Relaxed point defects in GeSe2 (P21/c)

Each is one defect in a periodic cell, named by the atoms that it adds and removes. Nearby atoms may have rearranged, and its site needn't be the most stable one. Unless it was free, the lattice is the bulk crystal's, which may come from another functional.

One Se vacancy (Ge16Se31, charge +2), loosely relaxed in r2SCAN+rVV10:
47
Lattice="5.0426 -8.4698 6.2295 5.0426 8.4698 6.2295 -2.606 0 12.2864" pbc="T T T"
Se 1.081 1.16 3.223
Se 3.402 -2.944 6.09
Se 3.517 1.084 6.144
Se 3.386 5.225 6.152
Se -0.046 -1.076 6.644
Ge 3.692 -2.784 8.415
Ge 3.769 5.375 8.504
Ge 5.3 -5.19 8.865
Se 2.979 -5.058 8.853
Se 2.827 3.322 9.22
Se 2.589 -0.932 9.289
Se 6.071 1.05 9.304
Se 5.976 5.105 9.336
Se 5.912 -3.011 9.39
Se -0.219 1.365 9.477
Ge 5.042 3.032 10.071
Ge 3.081 -1.116 11.608
Se 1.938 5.253 12.208
Se 2.233 -3.225 12.288
Se -0.878 -1.182 12.329
Se 5.312 -0.894 12.375
Se 8.693 0.744 12.402
Se 2.201 0.961 12.368
Se 5.445 3.174 12.382
Ge -1.812 0.808 13.16
Ge 4.45 1.19 13.151
Ge 3.504 -8.238 14.172
Ge 2.556 5.163 14.468
Ge 2.375 -3.02 14.641
Se 1.372 -0.98 15.265
Se 4.745 5.025 15.346
Se 1.381 -5.071 15.47
Se 7.868 -1.029 15.468
Se 4.828 1.043 15.485
Se 1.577 3.276 15.456
Se 4.53 -3.238 15.659
Ge 3.83 3.027 16.273
Ge 3.522 -5.231 16.413
Ge 1.795 -0.956 17.602
Ge 1.937 7.133 17.728
Ge 8.016 -1.171 17.808
Se 4.024 -0.778 18.388
Se 4.175 3.257 18.582
Se 7.079 0.893 18.689
Se 4.006 -5.449 18.832
Ge 3.142 1.245 19.264
Se 6.699 -1.167 21.54

One Se vacancy (Ge16Se31), relaxed in r2SCAN+rVV10:
47
Lattice="5.0426 -8.4698 6.2295 5.0426 8.4698 6.2295 -2.606 0 12.2864" pbc="T T T"
Se 1.004 0.981 3.062
Ge 4.389 -1.226 5.537
Se 0.264 -0.715 6.047
Se 3.45 5.358 6.175
Se 3.55 -3.299 6.331
Se 3.446 0.828 6.311
Ge 5.681 1.136 7.082
Ge 3.79 5.429 8.513
Ge 3.78 -3.231 8.695
Se -0.136 1.413 8.734
Se 2.872 3.344 9.213
Se 2.731 -5.283 9.319
Se 2.767 -1.188 9.287
Se 6.093 1.1 9.412
Se 5.983 5.182 9.418
Se 5.853 -3.59 9.822
Ge 5.058 3.098 10.118
Ge 4.843 -5.711 10.363
Ge 3.132 -1.219 11.616
Se -0.998 -0.825 12.123
Se 2.161 0.829 12.344
Se 2.162 5.34 12.313
Se 2.151 -3.226 12.384
Se 8.559 0.986 12.387
Se 5.336 -0.909 12.455
Se 5.36 3.155 12.465
Ge 4.363 -6.989 12.627
Ge 4.369 1.141 13.19
Ge 2.393 -3.022 14.723
Ge 2.417 5.416 14.665
Se 7.724 -1.085 15.437
Se 1.495 3.327 15.365
Se 1.534 -5.11 15.478
Se 4.637 -3.167 15.481
Se 1.321 -1.07 15.501
Se 4.702 1.068 15.528
Se 4.611 5.169 15.556
Ge 3.819 -5.301 16.128
Ge 3.69 3.075 16.249
Ge 8.123 -1.102 17.771
Se 4.279 -5.341 18.458
Se 7.103 0.931 18.472
Se 4.012 -0.919 18.61
Se 4.011 3.157 18.594
Ge 3.15 -7.262 19.235
Se 6.382 -1.065 21.57
Ge 6.825 -1.089 23.897

One Se vacancy (Ge16Se31, charge -2), loosely relaxed in r2SCAN+rVV10:
47
Lattice="5.0426 -8.4698 6.2295 5.0426 8.4698 6.2295 -2.606 0 12.2864" pbc="T T T"
Se 0.906 1.179 3.28
Se 3.504 -3.145 6.128
Se 3.513 0.918 6.056
Se 3.272 5.353 6.195
Se 0.328 -1.164 6.306
Ge -0.12 1.278 6.896
Ge 5.619 -7.285 7.224
Ge 3.803 -3.103 8.499
Ge 3.698 5.416 8.52
Se 2.707 -5.088 9.075
Se 2.681 -1.089 9.178
Se 2.784 3.314 9.206
Se 6.018 1.065 9.269
Se 5.945 5.09 9.258
Se -0.291 0.895 9.426
Se 5.901 -3.27 9.462
Ge 5 3.053 10.024
Ge 4.727 -5.328 10.599
Ge 3.085 -1.151 11.495
Ge 9.347 -1.097 11.719
Ge 3.209 7.408 11.701
Se 2.201 -3.226 12.261
Se 5.308 -0.856 12.323
Se 2.138 0.895 12.297
Se 1.967 5.46 12.337
Se 5.317 3.196 12.359
Se -1.18 -0.929 12.487
Se 8.454 0.959 12.502
Ge 4.355 1.172 13.114
Ge 2.542 -3.191 14.62
Ge 2.365 5.438 14.652
Se 1.507 -1.168 15.288
Se 1.583 -5.209 15.403
Se 4.747 -3.512 15.428
Se 4.734 1.117 15.443
Se 1.471 3.356 15.405
Se 4.618 5.161 15.394
Se 7.792 -1.08 15.569
Ge 3.712 3.116 16.18
Ge 3.805 -5.578 16.3
Ge 1.846 -1.165 17.632
Se 4.059 -0.85 18.466
Se 4.113 3.205 18.515
Se 7.516 1.049 18.58
Se 4.035 -5.316 18.656
Ge 3.106 1.195 19.211
Se 6.419 -1.03 21.663

One Se vacancy (Ge16Se31, charge -1, atomic moments summing to 0.7 μB), loosely relaxed in r2SCAN+rVV10:
47
Lattice="5.0426 -8.4698 6.2295 5.0426 8.4698 6.2295 -2.606 0 12.2864" pbc="T T T"
Se 1.043 0.988 3.111
Ge 4.373 -1.192 5.457
Se 3.439 -3.208 6.235
Se 0.237 -0.77 6.185
Se 3.448 0.891 6.185
Se 3.376 5.354 6.19
Ge 5.668 1.176 7.001
Ge 3.738 5.463 8.522
Ge 3.812 -3.206 8.592
Se 2.791 -5.235 9.216
Se 2.757 -1.182 9.25
Se -0.255 1.088 9.184
Se 2.821 3.359 9.196
Se 6.041 1.119 9.338
Se 5.948 5.189 9.379
Se 5.929 -3.467 9.577
Ge 5.016 3.112 10.073
Ge 4.919 -5.601 10.417
Ge 3.139 -1.209 11.57
Ge 9.418 -1.113 11.64
Se -1.032 -0.909 12.226
Se 2.198 -3.246 12.33
Se 2.166 0.845 12.301
Se 2.1 5.376 12.293
Se 5.344 -0.881 12.414
Se 8.561 0.956 12.424
Se 5.351 3.174 12.414
Ge 4.451 -6.96 12.953
Ge -1.897 1.153 13.101
Ge 4.367 1.16 13.153
Ge 2.407 5.427 14.63
Ge 2.489 -3.119 14.678
Se 4.718 -3.368 15.442
Se 1.428 -1.133 15.394
Se 1.5 3.344 15.365
Se 1.566 -5.15 15.474
Se 7.739 -1.037 15.493
Se 4.709 1.096 15.488
Se 4.627 5.173 15.467
Ge 3.706 3.106 16.209
Ge 3.824 -5.444 16.254
Ge 8.128 -1.035 17.846
Se 4.146 -5.311 18.596
Se 3.985 -0.896 18.567
Se 7.144 0.977 18.559
Se 4.03 3.198 18.554
Se 6.398 -1.064 21.601

One Se vacancy (Ge16Se31, charge +1, atomic moments summing to 0.7 μB), relaxed in r2SCAN+rVV10:
47
Lattice="5.0426 -8.4698 6.2295 5.0426 8.4698 6.2295 -2.606 0 12.2864" pbc="T T T"
Se 0.972 0.974 3.101
Ge 4.396 -1.238 5.537
Se 0.273 -0.675 6.005
Se 3.463 5.333 6.152
Se 3.546 -3.312 6.312
Se 3.443 0.816 6.308
Ge 5.677 1.122 7.096
Ge 3.831 5.427 8.482
Ge 3.775 -3.236 8.673
Se -0.097 1.427 8.739
Se 2.87 3.377 9.22
Se 2.709 -5.276 9.326
Se 2.76 -1.189 9.272
Se 6.084 1.099 9.432
Se 6.002 5.178 9.429
Se 5.856 -3.605 9.792
Ge 5.049 3.103 10.142
Ge 4.81 -5.681 10.393
Ge 3.129 -1.208 11.602
Se -0.995 -0.835 12.127
Se 2.147 0.829 12.343
Se 2.182 5.337 12.284
Se 2.176 -3.235 12.373
Se 5.334 -0.895 12.442
Se 8.535 0.949 12.404
Se 5.349 3.158 12.487
Ge 4.35 -6.959 12.646
Ge 4.35 1.143 13.202
Ge 2.424 5.42 14.645
Ge 2.412 -3.013 14.707
Se 1.504 3.318 15.332
Se 7.768 -1.061 15.404
Se 1.561 -5.112 15.464
Se 4.64 -3.148 15.53
Se 1.337 -1.068 15.495
Se 4.684 1.049 15.544
Se 4.603 5.172 15.57
Ge 3.833 -5.31 16.148
Ge 3.684 3.069 16.254
Ge 1.792 7.36 17.65
Ge 8.115 -1.081 17.76
Se 4.253 -5.348 18.489
Se 7.094 0.939 18.489
Se 4.016 -0.924 18.619
Se 3.993 3.154 18.603
Ge 3.127 -7.293 19.247
Se 6.39 -1.064 21.559

One Se vacancy (Ge16Se31, charge +2), loosely relaxed in HSE06:
47
Lattice="5.0426 -8.4698 6.2295 5.0426 8.4698 6.2295 -2.606 0 12.2864" pbc="T T T"
Se 1.09 1.184 3.179
Se 3.417 -2.935 6.123
Se 3.516 1.069 6.147
Se 3.392 5.233 6.173
Se -0.073 -1.088 6.659
Ge 3.693 -2.784 8.44
Ge 3.77 5.385 8.516
Ge 5.291 -5.189 8.839
Se 2.986 -5.044 8.85
Se 2.832 3.339 9.218
Se 2.595 -0.946 9.328
Se 6.072 1.074 9.285
Se 5.97 5.096 9.314
Se 5.908 -3.024 9.368
Se -0.228 1.376 9.467
Ge 5.036 3.039 10.05
Ge 3.094 -1.129 11.634
Se 1.942 5.26 12.218
Se 2.224 -3.212 12.31
Se -0.891 -1.168 12.33
Se 5.319 -0.88 12.362
Se 8.697 0.721 12.409
Se 2.212 0.934 12.386
Se 5.426 3.158 12.358
Ge -1.816 0.822 13.133
Ge 4.448 1.184 13.146
Ge 3.503 -8.238 14.167
Ge 2.572 5.184 14.465
Ge 2.381 -3.016 14.652
Se 1.377 -1 15.29
Se 4.742 5.019 15.34
Se 1.589 3.31 15.448
Se 1.398 -5.049 15.48
Se 7.869 -1.033 15.486
Se 4.819 1.052 15.472
Se 4.512 -3.247 15.678
Ge 3.823 3.028 16.248
Ge 3.523 -5.235 16.417
Ge 1.796 -0.962 17.614
Ge 1.942 7.128 17.74
Ge 8.018 -1.181 17.822
Se 4.012 -0.772 18.39
Se 4.166 3.23 18.551
Se 7.081 0.872 18.691
Se 4.002 -5.454 18.821
Ge 3.127 1.244 19.252
Se 6.732 -1.172 21.56

One Se vacancy (Ge16Se31, charge +1, atomic moments summing to 0.7 μB), relaxed in HSE06:
47
Lattice="5.0426 -8.4698 6.2295 5.0426 8.4698 6.2295 -2.606 0 12.2864" pbc="T T T"
Se 1.067 1.127 3.182
Ge 4.357 7.299 5.422
Ge 4.415 -1.238 5.58
Se 0.309 -0.499 5.61
Se 3.382 5.3 6.177
Se 3.538 -3.287 6.349
Se 3.456 0.802 6.324
Ge 5.678 1.161 7.066
Ge 3.746 5.409 8.501
Se -0.043 1.371 8.649
Ge 3.738 -3.211 8.697
Se 2.698 -5.257 9.342
Se 2.74 -1.196 9.34
Se 2.847 3.367 9.275
Se 6.075 1.155 9.387
Se 5.935 5.197 9.373
Se 5.82 -3.55 9.811
Ge 5.042 3.127 10.127
Ge 4.767 -5.577 10.427
Ge 3.133 -1.222 11.658
Se -1.055 -0.942 12.236
Se 2.306 5.391 12.311
Se 2.196 -3.24 12.43
Se 5.335 -0.894 12.441
Se 2.169 0.818 12.371
Se 8.534 0.899 12.446
Se 5.384 3.15 12.46
Ge 4.331 -6.892 12.609
Ge -1.945 1.089 13.035
Ge 4.376 1.148 13.166
Ge 2.477 5.47 14.67
Ge 2.457 -3.081 14.765
Se 1.527 3.389 15.302
Se 1.576 -5.178 15.446
Se 7.68 -1.073 15.362
Se 1.383 -1.15 15.547
Se 4.706 1.093 15.498
Se 4.666 -3.284 15.577
Se 4.628 5.17 15.593
Ge 3.823 -5.425 16.115
Ge 3.688 3.077 16.219
Ge 8.06 -1.027 17.672
Se 4.243 -5.483 18.456
Se 7.102 0.957 18.508
Se 4.014 -0.898 18.644
Se 3.991 3.164 18.554
Se 6.423 -1.05 21.617

One Se vacancy (Ge16Se31), relaxed in HSE06:
47
Lattice="5.0426 -8.4698 6.2295 5.0426 8.4698 6.2295 -2.606 0 12.2864" pbc="T T T"
Se 1.004 0.997 3.041
Ge 4.394 -1.231 5.559
Se 0.264 -0.7 6.037
Se 3.455 5.373 6.203
Se 3.447 0.812 6.316
Se 3.551 -3.284 6.364
Ge 5.671 1.146 7.063
Ge 3.792 5.431 8.533
Ge 3.783 -3.237 8.72
Se -0.127 1.43 8.695
Se 2.872 3.357 9.218
Se 2.732 -5.277 9.331
Se 2.771 -1.208 9.317
Se 6.085 1.115 9.382
Se 5.977 5.167 9.407
Se 5.841 -3.6 9.839
Ge 5.051 3.096 10.098
Ge 4.837 -5.716 10.346
Ge 3.137 -1.219 11.635
Ge 3.089 7.364 11.559
Se -1 -0.808 12.131
Se 2.165 0.818 12.348
Se 2.162 5.356 12.341
Se 2.15 -3.206 12.408
Se 8.561 0.965 12.394
Se 5.353 3.142 12.435
Se 5.331 -0.891 12.451
Ge 4.362 -6.989 12.601
Ge 4.362 1.147 13.173
Ge 2.4 -3.019 14.738
Ge 2.423 5.419 14.683
Se 1.499 3.345 15.374
Se 1.546 -5.096 15.479
Se 4.634 -3.178 15.475
Se 1.324 -1.091 15.534
Se 7.727 -1.098 15.466
Se 4.706 1.082 15.501
Se 4.608 5.152 15.548
Ge 3.822 -5.306 16.097
Ge 3.687 3.071 16.226
Ge 1.795 7.374 17.689
Se 4.268 -5.36 18.421
Se 7.114 0.919 18.468
Se 4.005 -0.895 18.604
Se 4.007 3.145 18.561
Ge 3.139 -7.259 19.224
Se 6.391 -1.08 21.603

One Se vacancy (Ge16Se31, charge -1, atomic moments summing to 0.7 μB), relaxed in HSE06:
47
Lattice="5.0426 -8.4698 6.2295 5.0426 8.4698 6.2295 -2.606 0 12.2864" pbc="T T T"
Se 1.023 1.014 3.109
Ge 4.384 7.356 5.419
Ge 4.386 -1.198 5.476
Se 0.251 -0.745 6.178
Se 3.457 0.87 6.198
Se 3.381 5.378 6.213
Se 3.472 -3.201 6.272
Ge 3.73 5.459 8.54
Ge 3.808 -3.21 8.624
Se -0.249 1.119 9.108
Se 2.791 -5.235 9.227
Se 2.809 3.374 9.217
Se 2.749 -1.2 9.269
Se 6.037 1.123 9.321
Se 5.936 5.159 9.35
Se 5.913 -3.492 9.606
Ge 5.005 3.101 10.055
Ge 4.899 -5.598 10.413
Ge 3.134 -1.207 11.58
Se -1.034 -0.868 12.201
Se 2.172 0.833 12.322
Se 2.107 5.415 12.325
Se 2.211 -3.225 12.363
Se 5.33 -0.884 12.4
Se 8.561 0.937 12.436
Se 5.34 3.15 12.387
Ge 4.455 -6.957 12.908
Ge 4.367 1.15 13.143
Ge 2.498 -3.11 14.705
Ge 2.407 5.432 14.651
Se 1.426 -1.144 15.428
Se 1.497 3.364 15.382
Se 1.58 -5.144 15.459
Se 4.718 -3.379 15.454
Se 7.729 -1.057 15.519
Se 4.736 1.115 15.471
Se 4.614 5.16 15.463
Ge 3.819 -5.447 16.222
Ge 3.704 3.1 16.19
Ge 8.154 -1.033 17.856
Se 3.99 -0.87 18.542
Se 4.031 3.172 18.523
Se 4.124 -5.324 18.557
Se 7.171 0.964 18.556
Ge 3.129 -7.309 19.328
Ge 3.058 1.176 19.279
Se 6.397 -1.074 21.618

One Se vacancy (Ge16Se31, charge -2), relaxed in HSE06:
47
Lattice="5.0426 -8.4698 6.2295 5.0426 8.4698 6.2295 -2.606 0 12.2864" pbc="T T T"
Se 0.903 1.209 3.261
Se 3.51 0.901 6.075
Se 3.488 -3.122 6.164
Se 3.284 5.378 6.227
Se 0.326 -1.14 6.337
Ge -0.117 1.302 6.864
Ge 5.613 -7.286 7.21
Ge 3.781 -3.107 8.522
Ge 3.696 5.422 8.543
Se 2.722 -5.097 9.072
Se 2.667 -1.116 9.208
Se 2.786 3.322 9.206
Se 6.013 1.07 9.255
Se 5.93 5.084 9.257
Se -0.291 0.907 9.368
Se 5.863 -3.283 9.49
Ge 4.994 3.051 10.007
Ge 4.736 -5.324 10.572
Ge 3.097 -1.165 11.508
Ge 9.355 -1.099 11.73
Ge 3.223 7.418 11.708
Se 2.233 -3.22 12.292
Se 5.305 -0.853 12.314
Se 2.157 0.873 12.295
Se 5.321 3.164 12.333
Se 1.972 5.497 12.362
Se -1.18 -0.908 12.473
Se 8.462 0.942 12.513
Ge 4.356 1.166 13.106
Ge 2.551 -3.188 14.643
Ge 2.374 5.445 14.665
Se 1.529 -1.173 15.306
Se 1.59 -5.198 15.401
Se 4.746 -3.543 15.429
Se 4.741 1.128 15.429
Se 1.483 3.377 15.425
Se 4.616 5.142 15.366
Se 7.796 -1.079 15.589
Ge 3.712 3.115 16.163
Ge 3.796 -5.586 16.269
Ge 1.846 -1.167 17.648
Se 4.049 -0.833 18.452
Se 4.086 3.191 18.493
Se 4.013 -5.34 18.613
Se 7.535 1.051 18.581
Ge 3.095 1.191 19.206
Se 6.408 -1.051 21.684
